Relaxed surfaces of TiRe2W (R-3m)

Miller indices refer to the conventional cell with roughly a = 4.4 Å, c = 21.5 Å. A slab's termination, or an adsorbate's site, needn't be the most stable one. Unless it was free, the lattice is the bulk crystal's, which may come from another functional.

A (11-20) slab (20 Re, 10 Ti and 10 W atoms), relaxed in PBEsol:
40
Lattice="7.5897 0 0 -2.542 7.1705 0 0 0 23.5247" pbc="T T F"
Ti 2.544 0.908 7.351
W 0.026 2.697 7.432
W 5.021 4.474 7.432
Ti 2.504 6.263 7.351
Re 0 0 7.478
Re 5.104 1.842 7.481
Re 2.524 3.585 7.487
Re -0.056 5.328 7.481
W 6.295 0.873 9.54
W -1.247 6.297 9.54
Re 3.795 0 9.567
Re 1.243 1.793 9.571
Ti 3.775 2.674 9.569
Re -1.271 3.585 9.566
Ti 1.273 4.497 9.569
Re 3.804 5.377 9.571
Re 0 0 11.762
Ti 2.548 0.891 11.762
Re 5.079 1.808 11.762
W 0.016 2.687 11.762
Re 2.524 3.585 11.762
W 5.031 4.484 11.762
Re -0.031 5.363 11.762
Ti 2.5 6.279 11.762
Re 3.795 0 13.958
W 6.295 0.873 13.985
Re 1.243 1.793 13.953
Ti 3.775 2.674 13.956
Re -1.271 3.585 13.958
Ti 1.273 4.497 13.956
Re 3.804 5.377 13.953
W -1.247 6.297 13.985
Re 0 0 16.046
Re 5.104 1.842 16.044
Re 2.524 3.585 16.038
Re -0.056 5.328 16.044
W 0.026 2.697 16.093
W 5.021 4.474 16.093
Ti 2.544 0.908 16.174
Ti 2.504 6.263 16.174

A (01-18) slab (20 Re, 10 Ti and 10 W atoms), relaxed in PBEsol:
40
Lattice="4.3924 0 0 0 12.4124 0 0 0 23.555" pbc="T T F"
Ti 0 4.635 7.346
Ti 0 1.477 7.409
W 0 7.756 7.443
Re 2.196 3.05 7.525
Re 2.196 6.256 7.514
Re 2.196 9.29 7.465
W 0 10.828 7.492
Re 2.196 12.296 7.481
W 2.196 4.588 9.515
Ti 2.196 1.496 9.56
Re 0 3.072 9.61
Re 0 6.165 9.572
W 2.196 7.744 9.598
Re 0 9.262 9.579
Ti 2.196 10.848 9.605
Re 0 12.38 9.604
Re 2.196 6.145 11.749
W 0 1.509 11.774
Re 2.196 3.064 11.777
W 0 4.62 11.781
Ti 0 7.717 11.782
Re 2.196 9.271 11.777
Ti 0 10.824 11.773
Re 2.196 12.397 11.806
Re 0 3.057 13.945
Ti 2.196 7.693 13.949
W 2.196 1.541 14.04
Ti 2.196 4.633 13.995
Re 0 6.161 13.951
Re 0 9.279 13.976
W 2.196 10.798 13.957
Re 0 12.376 13.983
Re 2.196 3.078 16.03
Re 2.196 12.285 16.041
Ti 0 4.652 16.146
Re 2.196 6.245 16.074
W 0 7.713 16.063
Re 2.196 9.252 16.09
W 0 10.785 16.112
Ti 0 1.494 16.209

A (0001) slab (16 Re, 8 Ti and 8 W atoms), relaxed in PBEsol:
32
Lattice="4.3924 0 0 0 7.6078 0 0 0 29.0471" pbc="T T F"
Re 0 0.034 7.676
Ti 2.196 1.32 8.315
Ti 0 5.033 8.316
Re 2.196 6.322 9.168
Re 0 2.568 9.252
W 2.196 3.821 9.922
W 0 0.003 10.042
Re 0 5.088 10.935
Re 2.196 1.257 10.951
W 0 2.539 11.875
W 2.196 6.343 11.861
Re 0 0.006 12.745
Re 2.196 3.801 12.674
Ti 0 5.074 13.648
Ti 2.196 1.269 13.658
Re 0 2.558 14.527
Re 2.196 6.318 14.52
Ti 2.196 3.802 15.399
Ti 0 7.607 15.389
Re 2.196 1.262 16.302
Re 0 5.074 16.373
W 0 2.533 17.187
W 2.196 6.337 17.172
Re 0 0.011 18.096
Re 2.196 3.788 18.112
W 2.196 1.265 19.005
W 0 5.055 19.125
Re 2.196 6.308 19.795
Re 0 2.554 19.879
Ti 2.196 3.843 20.731
Ti 0 7.555 20.732
Re 2.196 1.234 21.371

A (10-11) slab (24 Re, 12 Ti and 12 W atoms), relaxed in PBEsol:
48
Lattice="4.3924 0 0 0 14.5301 0 0 0 25.9765" pbc="T T F"
Re 0 0.034 7.605
Ti 2.196 4.525 7.944
Ti 0 11.989 7.904
Re 2.196 2.014 8.463
Re 0 9.222 8.491
W 2.196 13.854 8.758
W 0 6.644 8.863
Re 0 3.997 9.239
Re 2.196 11.293 9.217
W 2.196 8.612 9.647
W 0 1.366 9.684
Re 2.196 5.974 10.108
Re 0 13.212 10.21
Ti 0 10.566 10.627
Ti 2.196 3.311 10.678
Re 2.196 0.644 11.142
Re 0 7.901 11.115
Ti 0 5.261 11.6
Ti 2.196 12.527 11.59
Re 2.196 9.882 12.025
Re 0 2.624 12.074
W 2.196 7.243 12.506
W 0 14.511 12.522
Re 2.196 4.628 12.988
Re 0 11.893 12.988
W 2.196 2.013 13.471
W 0 9.276 13.455
Re 0 6.633 13.903
Re 2.196 13.905 13.952
Ti 0 3.996 14.376
Ti 2.196 11.26 14.387
Re 2.196 8.613 14.835
Re 0 1.355 14.861
Ti 2.196 5.945 15.299
Ti 0 13.221 15.35
Re 0 10.575 15.767
Re 2.196 3.283 15.868
W 2.196 0.645 16.33
W 0 7.891 16.292
Re 0 5.26 16.737
Re 2.196 12.494 16.759
W 0 2.613 17.114
W 2.196 9.933 17.218
Re 0 0.035 17.486
Re 2.196 7.243 17.514
Ti 2.196 4.731 18.032
Ti 0 11.798 18.073
Re 0 9.223 18.371

A (01-12) slab (12 Re, 6 Ti and 6 W atoms), relaxed in PBEsol:
24
Lattice="4.3924 0 0 0 7.5897 0 0 0 25.5146" pbc="T T F"
Re 0 7.425 7.697
Ti 0 2.524 8.351
W 2.196 6.327 8.441
Re 2.196 1.27 9.195
Re 0 5.031 9.235
W 2.196 3.754 9.936
Ti 0 0.007 10.092
Re 0 2.532 10.953
Re 2.196 6.279 10.98
Ti 2.196 1.253 11.834
W 0 5.054 11.867
Re 2.196 3.777 12.757
Re 0 7.572 12.757
W 0 2.5 13.647
Ti 2.196 6.301 13.681
Re 2.196 1.275 14.535
Re 0 5.022 14.561
Ti 0 7.547 15.422
W 2.196 3.8 15.579
Re 0 2.522 16.28
Re 2.196 6.284 16.32
W 2.196 1.227 17.073
Ti 0 5.03 17.164
Re 0 0.129 17.818

A (01-15) slab (32 Re, 16 Ti and 16 W atoms), relaxed in PBEsol:
64
Lattice="8.7847 0 0 2.1962 9.5586 0 0 0 26.1272" pbc="T T F"
Re 8.774 7.884 7.698
Ti 2.23 6.407 7.83
Ti 6.55 6.401 7.828
Re 4.38 4.847 8.246
Re 8.798 4.931 8.227
W 2.173 3.472 8.539
W 6.61 3.471 8.553
Re 4.398 1.95 8.868
Re 8.785 1.963 8.877
W 6.587 0.456 9.11
W 2.194 0.458 9.174
Re 2.194 8.526 9.488
Re 6.59 8.526 9.482
Ti 4.391 7.03 9.77
Ti 8.784 6.972 9.889
Re 2.206 5.5 10.24
Re 6.579 5.501 10.234
Ti 4.389 4.016 10.589
Ti 8.79 4.011 10.608
Re 2.198 2.456 10.918
Re 6.589 2.482 10.927
W 4.406 1.004 11.27
W 8.771 1 11.276
Re 4.388 9.037 11.6
Re 8.79 9.056 11.621
W 2.201 7.52 11.967
W 6.583 7.52 11.962
Re 4.393 6.048 12.359
Re 8.783 6.033 12.396
Ti 2.2 4.5 12.719
Ti 6.586 4.491 12.704
Re 4.386 2.988 13.064
Re 8.791 2.981 13.063
Ti 2.193 1.469 13.408
Ti 6.591 1.478 13.424
Re 6.59 9.494 13.732
Re 2.195 9.48 13.768
W 4.388 8.007 14.161
W 8.79 8.008 14.165
Re 2.2 6.49 14.527
Re 6.583 6.472 14.506
W 4.406 4.969 14.851
W 8.771 4.965 14.857
Re 2.195 3.513 15.209
Re 6.588 3.487 15.2
Ti 4.387 1.958 15.519
Ti 8.788 1.953 15.538
Re 2.187 0.469 15.887
Re 6.598 0.468 15.893
Ti 6.59 8.555 16.238
Ti 2.197 8.498 16.357
Re 4.395 7.002 16.639
Re 8.783 7.001 16.646
W 2.198 5.511 16.953
W 6.59 5.513 17.018
Re 4.393 4.007 17.251
Re 8.779 4.019 17.259
W 2.22 2.497 17.588
W 6.567 2.498 17.575
Re 4.379 1.038 17.901
Re 8.797 1.122 17.882
Ti 4.358 9.12 18.297
Ti 8.823 9.127 18.3
Re 6.599 7.644 18.429

A (12-38) slab (36 Re, 18 Ti and 18 W atoms), relaxed in PBEsol:
72
Lattice="8.7691 0 0 4.3689 10.7558 0 0 0 24.9042" pbc="T T F"
Ti 6.549 9.796 7.438
W 2.157 4.438 7.523
Ti 6.559 4.362 7.478
Re 10.904 7.1 7.549
Re 6.494 1.673 7.573
Re 2.229 1.804 7.58
Re 6.588 7.11 7.615
W 10.945 9.75 7.57
W 4.389 2.681 8.621
Ti 8.727 2.66 8.604
Re 4.342 5.316 8.627
Re 8.757 5.341 8.646
W 8.713 8.039 8.605
Ti 4.381 8.056 8.635
Re 8.739 10.688 8.625
Re 13.113 10.728 8.645
W 2.143 0.893 9.893
Ti 6.57 0.918 9.915
Re 2.15 3.602 9.917
Re 6.57 3.586 9.923
Ti 6.535 6.267 9.906
W 10.96 6.311 9.922
Re 6.545 8.982 9.928
Re 10.934 8.974 9.928
Re 4.325 1.792 11.158
Re 8.775 1.803 11.193
Ti 4.36 4.488 11.183
W 8.732 4.481 11.162
Re 4.346 7.172 11.189
Re 8.75 7.189 11.164
Ti 4.334 9.859 11.184
W 8.751 9.879 11.175
Ti 6.538 2.68 12.419
Re 10.907 5.354 12.449
W 6.525 8.055 12.422
W 2.181 2.682 12.482
Re 6.569 5.383 12.455
Ti 10.938 8.057 12.485
Re 6.538 10.746 12.452
Re 10.922 10.746 12.452
Ti 4.372 0.878 13.72
W 8.725 0.857 13.73
Re 8.725 3.547 13.741
Re 4.36 3.565 13.715
Ti 4.347 6.248 13.722
W 8.743 6.255 13.743
Re 4.381 8.944 13.746
Re 8.701 8.934 13.712
Re 2.162 1.754 14.976
Re 6.542 1.763 14.976
W 6.516 4.426 14.982
Ti 2.172 4.47 14.998
Re 6.557 7.134 14.987
Re 10.906 7.15 14.982
W 6.564 9.843 15.011
Ti 10.906 9.819 14.99
Re 4.363 0.009 16.259
Re 8.737 0.048 16.279
Ti 4.325 2.681 16.269
W 8.763 2.698 16.299
Re 4.364 5.421 16.277
Re 8.719 5.396 16.259
W 4.318 8.056 16.283
Ti 8.748 8.077 16.3
W 6.531 0.987 17.334
Re 2.119 3.627 17.289
Re 6.478 8.933 17.325
Re 10.982 9.063 17.331
Re 6.571 3.636 17.355
W 6.549 6.298 17.381
Ti 10.916 6.375 17.426
Ti 2.158 0.941 17.466

A (1 0 -1 16) slab (36 Re, 18 Ti and 18 W atoms), relaxed in PBEsol:
72
Lattice="4.3924 0 0 0 21.5117 0 0 0 24.9126" pbc="T T F"
Ti 0 7.957 7.426
W 0 2.544 7.536
Ti 0 13.446 7.48
Re 0 5.26 7.607
Re 0 10.708 7.562
Re 0 16.125 7.587
W 0 18.743 7.605
Re 0 21.428 7.607
Re 2.196 3.478 8.585
W 2.196 6.244 8.571
Re 2.196 8.9 8.633
Ti 2.196 11.669 8.587
Re 2.196 19.679 8.647
W 2.196 0.827 8.665
Re 2.196 14.367 8.683
Ti 2.196 17.026 8.678
W 0 9.886 9.838
Re 0 1.81 9.937
W 0 4.468 9.948
Re 0 7.185 9.891
Re 0 12.568 9.912
Ti 0 15.278 9.909
Re 0 17.94 9.979
Ti 0 20.614 9.985
Re 2.196 5.386 11.116
Re 2.196 10.764 11.133
W 2.196 13.477 11.138
Re 2.196 0.012 11.219
Ti 2.196 2.681 11.21
W 2.196 8.071 11.158
Re 2.196 16.154 11.25
Ti 2.196 18.838 11.22
Ti 0 6.278 12.436
Re 0 8.965 12.398
W 0 11.65 12.427
Ti 0 0.884 12.476
Re 0 3.581 12.456
Re 0 14.337 12.456
W 0 17.024 12.486
Re 0 19.709 12.515
Ti 2.196 4.481 13.702
Re 2.196 7.15 13.693
Ti 2.196 9.836 13.692
Re 2.196 12.52 13.663
Re 2.196 1.776 13.796
W 2.196 15.196 13.775
Re 2.196 17.91 13.78
W 2.196 20.602 13.755
Ti 0 8.059 14.927
Re 0 10.734 14.934
W 0 2.694 14.964
Re 0 5.352 14.975
Ti 0 13.396 15.003
Re 0 16.106 15.001
Re 0 21.489 15.021
W 0 18.788 15.074
W 2.196 6.335 16.248
Ti 2.196 11.647 16.235
Re 2.196 14.307 16.229
W 2.196 0.918 16.342
Re 2.196 3.684 16.327
Re 2.196 8.995 16.266
Ti 2.196 17.005 16.326
Re 2.196 19.773 16.279
Re 0 1.902 17.305
Re 0 7.246 17.306
W 0 9.931 17.308
Re 0 12.549 17.326
W 0 4.618 17.377
Ti 0 15.227 17.433
Re 0 17.965 17.351
Ti 0 20.717 17.486

A (10-10) slab (36 Re, 18 Ti and 18 W atoms), relaxed in PBEsol:
72
Lattice="4.3924 0 0 0 21.4606 0 0 0 24.8837" pbc="T T F"
Ti 0 2.795 7.437
Ti 0 18.795 7.44
W 0 8.221 7.53
W 0 13.425 7.546
Re 0 21.455 7.54
Re 0 5.56 7.556
Re 0 10.823 7.59
Re 0 16.034 7.58
Re 2.196 1.798 8.607
Ti 2.196 4.487 8.592
Re 2.196 7.211 8.593
Ti 2.196 9.874 8.643
Re 2.196 12.552 8.649
W 2.196 15.226 8.618
Re 2.196 17.908 8.641
W 2.196 20.534 8.562
W 0 0.898 9.838
Re 0 3.562 9.869
W 0 6.227 9.897
Re 0 8.92 9.929
Re 0 14.28 9.941
Ti 0 16.98 9.903
Re 0 19.652 9.905
Ti 0 11.59 9.962
Ti 2.196 2.679 11.13
Re 2.196 5.381 11.14
Re 2.196 21.438 11.122
W 2.196 8.058 11.175
Re 2.196 10.717 11.212
W 2.196 13.374 11.203
Re 2.196 16.045 11.181
Ti 2.196 18.744 11.153
Re 0 1.761 12.398
Ti 0 4.446 12.396
Re 0 7.154 12.442
Re 0 17.884 12.442
W 0 20.54 12.399
Ti 0 9.861 12.488
Re 0 12.546 12.486
W 0 15.228 12.485
W 2.196 0.933 13.681
Re 2.196 3.59 13.672
W 2.196 6.25 13.708
Re 2.196 8.926 13.743
Ti 2.196 17.024 13.731
Re 2.196 19.723 13.703
Ti 2.196 11.628 13.753
Re 2.196 14.33 13.761
Re 0 0.027 14.943
Ti 0 2.717 14.921
Re 0 5.387 14.955
W 0 8.081 14.987
Re 0 10.745 15.015
W 0 13.409 15.046
Re 0 16.116 14.979
Ti 0 18.788 14.98
Re 2.196 1.755 16.235
Ti 2.196 4.433 16.241
Re 2.196 17.86 16.243
Re 2.196 7.096 16.291
Ti 2.196 9.82 16.292
Re 2.196 12.509 16.277
W 2.196 15.233 16.321
W 2.196 20.541 16.266
W 0 0.882 17.337
Re 0 3.484 17.293
Re 0 8.747 17.328
Re 0 14.313 17.343
Re 0 19.734 17.303
W 0 6.086 17.354
Ti 0 11.512 17.447
Ti 0 16.973 17.444
